Relaxed structures: Pbca PdS2(001) on Cmcm KCuO2(010)

3 cells of PdS2(001) on 4 of KCuO2(010), with [100] along [001]; the film is strained by +3.2% and −1.3% in the plane and −2.2% along its normal. The learned potential PET-MAD placed the film on the substrate, for up to three pairs of terminations. DFT then relaxed up to 6 Å on each side of the interface, with the rest of the substrate held and the rest of the film rigid, and the same atoms of each slab alone.

The interface (32 Cu, 32 K, 64 O, 36 Pd and 72 S atoms), relaxed in r2SCAN+rVV10:
236
Lattice="0 5.4063 0 -17.2041 0 0 0 0 57.6" pbc="T T F"
K -15.048 1.352 6.898
K -10.747 1.352 6.898
K -6.446 1.352 6.898
K -2.145 1.352 6.898
O -17.198 0.027 7.813
O -12.897 0.027 7.813
O -8.596 0.027 7.813
O -4.295 0.027 7.813
O -17.2 2.677 7.814
O -12.898 2.677 7.814
O -8.597 2.677 7.814
O -4.296 2.677 7.814
Cu -17.202 4.055 8.995
Cu -12.901 4.055 8.995
Cu -8.6 4.055 8.995
Cu -4.299 4.055 8.995
Cu -17.202 1.351 9.066
Cu -12.901 1.351 9.066
Cu -8.6 1.351 9.066
Cu -4.299 1.351 9.066
O -12.905 2.732 10.246
O -8.604 2.732 10.246
O -4.303 2.732 10.246
O -0.002 2.732 10.246
O -12.902 5.377 10.247
O -8.601 5.377 10.247
O -4.3 5.377 10.247
O 0.001 5.377 10.247
K -15.048 4.053 11.332
K -10.747 4.053 11.332
K -6.446 4.053 11.332
K -2.145 4.053 11.332
K -12.903 1.352 12.497
K -8.602 1.352 12.497
K -4.301 1.352 12.497
K 0 1.352 12.497
O -15.054 0.025 13.587
O -10.753 0.025 13.587
O -6.452 0.025 13.587
O -2.151 0.025 13.587
O -15.054 2.678 13.587
O -10.753 2.678 13.587
O -6.452 2.678 13.587
O -2.151 2.678 13.587
Cu -15.054 1.352 14.841
Cu -10.753 1.352 14.841
Cu -6.452 1.352 14.841
Cu -2.151 1.352 14.841
Cu -15.054 4.055 14.781
Cu -10.753 4.055 14.781
Cu -6.452 4.055 14.781
Cu -2.151 4.055 14.781
O -15.054 2.729 16.034
O -10.753 2.729 16.034
O -6.452 2.729 16.034
O -2.151 2.729 16.034
O -15.054 5.381 16.034
O -10.753 5.381 16.034
O -6.452 5.381 16.034
O -2.151 5.381 16.034
K -12.903 4.055 17.124
K -8.602 4.055 17.124
K -4.301 4.055 17.124
K 0 4.055 17.124
K -15.054 1.352 18.293
K -10.753 1.352 18.293
K -6.452 1.352 18.293
K -2.151 1.352 18.293
O -12.903 0.025 19.383
O -8.602 0.025 19.383
O -4.301 0.025 19.383
O 0 0.025 19.383
O -12.903 2.678 19.383
O -8.602 2.678 19.383
O -4.301 2.678 19.383
O 0 2.678 19.383
Cu -12.903 1.352 20.636
Cu -8.602 1.352 20.636
Cu -4.301 1.352 20.636
Cu 0 1.352 20.636
Cu -12.903 4.055 20.576
Cu -8.602 4.055 20.576
Cu -4.301 4.055 20.576
Cu 0 4.055 20.576
O -12.903 2.729 21.829
O -8.602 2.729 21.829
O -4.301 2.729 21.829
O 0 2.729 21.829
O -12.903 5.381 21.829
O -8.602 5.381 21.829
O -4.301 5.381 21.829
O 0 5.381 21.829
K -15.054 4.055 22.92
K -10.753 4.055 22.92
K -6.452 4.055 22.92
K -2.151 4.055 22.92
K -8.599 1.347 24.087
K -4.295 1.345 24.082
K -17.2 1.355 24.087
K -12.896 1.357 24.081
O -10.748 0.033 25.175
O -6.443 0.004 25.17
O -2.154 0.025 25.175
O -15.046 0.058 25.17
O -6.445 2.646 25.17
O -15.043 2.701 25.171
O -10.757 2.676 25.175
O -2.146 2.667 25.175
Cu -6.43 4.028 26.349
Cu -15.03 4.083 26.349
Cu -6.434 1.322 26.422
Cu -2.15 1.346 26.427
Cu -15.035 1.382 26.422
Cu -10.752 1.354 26.427
Cu -2.152 4.049 26.354
Cu -10.753 4.058 26.354
O -15.028 0.001 27.592
O -10.765 2.737 27.598
O -6.426 2.704 27.591
O -2.133 2.728 27.601
O -15.023 2.764 27.598
O -6.423 5.347 27.598
O -10.732 5.379 27.601
O -2.165 5.37 27.598
K -8.584 3.974 28.575
K -4.292 3.98 28.632
K -17.186 4.138 28.573
K -12.893 4.141 28.632
S -14.662 0.56 31.059
S -8.937 0.581 31.087
S -3.196 0.578 31.08
S -11.798 2.146 31.081
S -0.336 2.141 31.087
S -6.061 2.164 31.059
Pd -16.876 0.017 31.735
Pd -11.147 0.017 31.724
Pd -5.41 0.034 31.725
Pd -14.012 2.691 31.726
Pd -8.274 2.705 31.736
Pd -2.546 2.707 31.724
S -16.233 3.261 32.289
S -10.503 3.268 32.292
S -4.769 3.277 32.288
S -13.37 4.854 32.289
S -7.63 4.868 32.289
S -1.9 4.862 32.292
S -16.304 0.567 34.769
S -10.569 0.568 34.772
S -4.834 0.568 34.771
S -13.436 2.155 34.769
S -7.702 2.155 34.767
S -1.967 2.155 34.77
Pd -14.082 0.009 35.373
Pd -8.348 0.01 35.374
Pd -2.613 0.01 35.374
Pd -16.951 2.714 35.371
Pd -11.217 2.714 35.372
Pd -5.481 2.714 35.371
S -14.732 3.272 35.977
S -8.997 3.272 35.977
S -3.262 3.272 35.977
S -11.861 4.858 35.984
S -6.126 4.858 35.984
S -0.391 4.858 35.984
S -14.737 0.57 38.464
S -9.002 0.57 38.464
S -3.267 0.57 38.464
S -11.862 2.153 38.463
S -6.128 2.153 38.463
S -0.393 2.153 38.463
Pd -16.954 0.009 39.066
Pd -11.219 0.009 39.066
Pd -5.484 0.009 39.066
Pd -14.087 2.712 39.064
Pd -8.353 2.712 39.064
Pd -2.618 2.712 39.064
S -16.31 3.27 39.667
S -10.575 3.27 39.667
S -4.841 3.27 39.667
S -13.441 4.856 39.664
S -7.706 4.856 39.664
S -1.972 4.856 39.664
S -16.309 0.569 42.155
S -10.575 0.569 42.155
S -4.84 0.569 42.155
S -13.435 2.15 42.157
S -7.701 2.15 42.157
S -1.966 2.15 42.157
Pd -14.084 0.009 42.757
Pd -8.35 0.009 42.757
Pd -2.615 0.009 42.757
Pd -16.952 2.715 42.755
Pd -11.218 2.715 42.755
Pd -5.483 2.715 42.755
S -14.732 3.272 43.353
S -8.997 3.272 43.353
S -3.262 3.272 43.353
S -11.861 4.858 43.361
S -6.126 4.858 43.361
S -0.391 4.858 43.361
S -14.737 0.57 45.84
S -9.002 0.57 45.84
S -3.267 0.57 45.84
S -11.862 2.153 45.839
S -6.128 2.153 45.839
S -0.393 2.153 45.839
Pd -16.954 0.009 46.443
Pd -11.219 0.009 46.443
Pd -5.484 0.009 46.443
Pd -14.087 2.712 46.44
Pd -8.353 2.712 46.44
Pd -2.618 2.712 46.44
S -16.306 3.272 47.035
S -10.571 3.272 47.035
S -4.837 3.272 47.035
S -13.443 4.857 47.035
S -7.708 4.857 47.035
S -1.973 4.857 47.035
S -16.315 0.568 49.523
S -10.58 0.568 49.523
S -4.846 0.568 49.523
S -13.445 2.151 49.522
S -7.711 2.151 49.522
S -1.976 2.151 49.522
Pd -16.96 2.72 50.084
Pd -11.225 2.72 50.084
Pd -5.49 2.72 50.084
Pd -14.091 5.404 50.085
Pd -8.357 5.404 50.085
Pd -2.622 5.404 50.085
S -14.744 3.268 50.723
S -9.009 3.268 50.723
S -3.275 3.268 50.723
S -11.877 4.857 50.726
S -6.143 4.857 50.726
S -0.408 4.857 50.726

The strained slab of Pbca PdS2(001) alone (36 Pd and 72 S atoms), relaxed in r2SCAN+rVV10:
108
Lattice="0 5.4063 0 -17.2041 0 0 0 0 33.6" pbc="T T F"
S -14.736 0.57 6.958
S -9.002 0.57 6.958
S -3.267 0.571 6.958
S -11.869 2.151 6.957
S -6.134 2.151 6.958
S -0.399 2.152 6.957
Pd -16.948 0.022 7.606
Pd -11.214 0.021 7.606
Pd -5.479 0.022 7.606
Pd -14.081 2.7 7.606
Pd -8.346 2.7 7.606
Pd -2.611 2.701 7.606
S -16.302 3.27 8.169
S -10.568 3.27 8.169
S -4.833 3.27 8.169
S -13.435 4.858 8.17
S -7.7 4.858 8.17
S -1.965 4.859 8.17
S -16.303 0.569 10.663
S -10.568 0.569 10.663
S -4.833 0.569 10.663
S -13.435 2.154 10.661
S -7.701 2.154 10.661
S -1.966 2.154 10.661
Pd -14.081 0.01 11.265
Pd -8.347 0.01 11.265
Pd -2.612 0.01 11.265
Pd -16.95 2.715 11.263
Pd -11.215 2.715 11.262
Pd -5.481 2.715 11.263
S -14.731 3.273 11.867
S -8.997 3.273 11.867
S -3.262 3.273 11.867
S -11.86 4.858 11.874
S -6.125 4.858 11.874
S -0.391 4.858 11.874
S -14.736 0.571 14.354
S -9.002 0.571 14.354
S -3.267 0.571 14.354
S -11.862 2.154 14.353
S -6.127 2.154 14.353
S -0.393 2.154 14.353
Pd -16.953 0.009 14.956
Pd -11.219 0.009 14.956
Pd -5.484 0.009 14.956
Pd -14.087 2.712 14.954
Pd -8.352 2.712 14.954
Pd -2.618 2.712 14.954
S -16.31 3.27 15.557
S -10.575 3.27 15.557
S -4.84 3.27 15.557
S -13.441 4.856 15.554
S -7.706 4.856 15.554
S -1.971 4.856 15.554
S -16.309 0.57 18.046
S -10.574 0.57 18.046
S -4.84 0.57 18.046
S -13.435 2.151 18.047
S -7.7 2.151 18.047
S -1.966 2.151 18.047
Pd -14.084 0.009 18.648
Pd -8.349 0.009 18.648
Pd -2.615 0.009 18.648
Pd -16.952 2.715 18.645
Pd -11.217 2.715 18.645
Pd -5.483 2.715 18.645
S -14.731 3.273 19.243
S -8.997 3.273 19.243
S -3.262 3.273 19.243
S -11.86 4.858 19.251
S -6.125 4.858 19.251
S -0.391 4.858 19.251
S -14.736 0.571 21.73
S -9.002 0.571 21.73
S -3.267 0.571 21.73
S -11.862 2.154 21.729
S -6.127 2.154 21.729
S -0.393 2.154 21.729
Pd -16.953 0.009 22.333
Pd -11.219 0.009 22.333
Pd -5.484 0.009 22.333
Pd -14.087 2.712 22.33
Pd -8.352 2.712 22.33
Pd -2.618 2.712 22.33
S -16.306 3.272 22.925
S -10.571 3.272 22.925
S -4.836 3.272 22.925
S -13.442 4.857 22.925
S -7.707 4.857 22.925
S -1.973 4.857 22.925
S -16.315 0.568 25.413
S -10.58 0.568 25.413
S -4.845 0.568 25.413
S -13.445 2.151 25.412
S -7.71 2.151 25.412
S -1.976 2.151 25.412
Pd -16.959 2.721 25.974
Pd -11.225 2.721 25.974
Pd -5.49 2.721 25.974
Pd -14.091 5.404 25.975
Pd -8.356 5.404 25.975
Pd -2.622 5.404 25.975
S -14.744 3.268 26.613
S -9.009 3.268 26.613
S -3.274 3.268 26.613
S -11.877 4.857 26.616
S -6.142 4.857 26.616
S -0.407 4.857 26.616
